Relaxed crystal structures

Zr10RhSnSb4 (I422), relaxed in r2SCAN:
{"group": "I422", "cell": {"a": 11.17, "c": 5.588}, "sites": [["Zr", "4c", 0, 0.5, 0], ["Zr", "16k", 0.0772, 0.2167, 0.2441], ["Rh", "2a", 0, 0, 0], ["Sn", "2b", 0, 0, 0.5], ["Sb", "8j", 0.163, 0.663, 0.25]]}

Zr2Mn3Si (P63/mmc), no spin, relaxed in r2SCAN:
{"group": "P6_3/mmc", "cell": {"a": 4.922, "c": 8.123}, "sites": [["Zr", "4f", "1/3", "2/3", 0.0674], ["Si", "2a", 0, 0, 0], ["Mn", "6h", 0.8254, 0.6508, 0.25]]}

Zr2Mn3Si (P63/mmc), relaxed in PBEsol:
{"group": "P6_3/mmc", "cell": {"a": 4.906, "c": 8.027}, "sites": [["Zr", "4f", "1/3", "2/3", 0.0662], ["Si", "2a", 0, 0, 0], ["Mn", "6h", 0.8265, 0.653, 0.25]]}

Zr2Mn3Fe (Ama2), relaxed in r2SCAN:
{"group": "Ama2", "cell": {"a": 8.479, "b": 8.976, "c": 5.057}, "sites": [["Zr", "8c", 0.0617, 0.1693, 0], ["Mn", "4b", 0.25, 0.1681, 0.4876], ["Mn", "4b", 0.25, 0.4171, 0.7046], ["Mn", "4b", 0.25, 0.421, 0.212], ["Fe", "4a", 0, 0, 0.4728]]}

Zr4Mn7Be (P-3m1), relaxed in r2SCAN:
{"group": "P-3m1", "cell": {"a": 5.179, "c": 8.347}, "sites": [["Zr", "2d", "1/3", "2/3", 0.0663], ["Zr", "2d", "1/3", "2/3", 0.437], ["Be", "1a", 0, 0, 0], ["Mn", "1b", 0, 0, 0.5], ["Mn", "6i", 0.832, 0.168, 0.2429]]}

Zr2Fe3Al (P63/mmc), relaxed in PBEsol:
{"group": "P6_3/mmc", "cell": {"a": 4.978, "c": 8.024}, "sites": [["Zr", "4f", "1/3", "2/3", 0.0653], ["Al", "2a", 0, 0, 0], ["Fe", "6h", 0.8274, 0.6548, 0.25]]}

Zr4VMn6Si (P-3m1), relaxed in r2SCAN:
{"group": "P-3m1", "cell": {"a": 5.292, "c": 8.232}, "sites": [["Zr", "2d", "1/3", "2/3", 0.0582], ["Zr", "2d", "1/3", "2/3", 0.4372], ["Si", "1a", 0, 0, 0], ["V", "1b", 0, 0, 0.5], ["Mn", "6i", 0.8311, 0.1689, 0.2549]]}

Zr2VFe3 (P63/mmc), relaxed in PBEsol:
{"group": "P6_3/mmc", "cell": {"a": 5.02, "c": 7.735}, "sites": [["Zr", "4f", "1/3", "2/3", 0.0602], ["V", "2a", 0, 0, 0], ["Fe", "6h", 0.8299, 0.6598, 0.25]]}

Zr4VFe6Al (P-3m1), relaxed in PBEsol:
{"group": "P-3m1", "cell": {"a": 4.979, "c": 7.947}, "sites": [["Zr", "2d", "1/3", "2/3", 0.0627], ["Zr", "2d", "1/3", "2/3", 0.4351], ["Al", "1a", 0, 0, 0], ["V", "1b", 0, 0, 0.5], ["Fe", "6i", 0.829, 0.171, 0.2539]]}
